Relaxed crystal structures

CrV2O3F3 (Pmn21), relaxed in r2SCAN+U:
{"group": "Pmn2_1", "cell": {"a": 9.126, "b": 4.6, "c": 4.641}, "sites": [["Cr", "2a", 0, 0.2298, 0.99], ["V", "4b", 0.1666, 0.7217, 0.4255], ["O", "2a", 0, 0.9317, 0.2722], ["O", "4b", 0.1665, 0.433, 0.1387], ["F", "2a", 0, 0.5182, 0.648], ["F", "4b", 0.1639, 0.0378, 0.754]]}

CrV3O6 (Ia-3), relaxed in r2SCAN+U:
{"group": "Ia-3", "cell": {"a": 9.374}, "sites": [["Cr", "8b", 0.25, 0.25, 0.25], ["V", "24d", 0.4675, 0, 0.25], ["O", "48e", 0.3912, 0.1542, 0.3786]]}

V3O4F (Cc), relaxed in r2SCAN+U:
{"group": "Cc", "cell": {"a": 10.24, "b": 5.135, "c": 6.989, "beta": 111.37}, "sites": [["V", "4a", 0.126, 0.0129, 0.186], ["V", "4a", 0.8822, 0.0146, 0.7591], ["V", "4a", -0.0117, 0.4938, -0.0407], ["O", "4a", 0.0042, 0.3161, 0.2213], ["O", "4a", 0.0809, 0.8438, 0.4075], ["O", "4a", 0.922, 0.1514, 0.5242], ["O", "4a", 0.3078, 0.153, 0.3117], ["F", "4a", 0.6909, 0.8508, 0.6213]]}

VOF (Pna21), relaxed in r2SCAN+U:
{"group": "Pna2_1", "cell": {"a": 5.128, "b": 5.568, "c": 4.546}, "sites": [["V", "4a", 0.2839, 0.8993, 0], ["O", "4a", 0.4001, 0.1305, 0.298], ["F", "4a", 0.0633, 0.1332, 0.754]]}
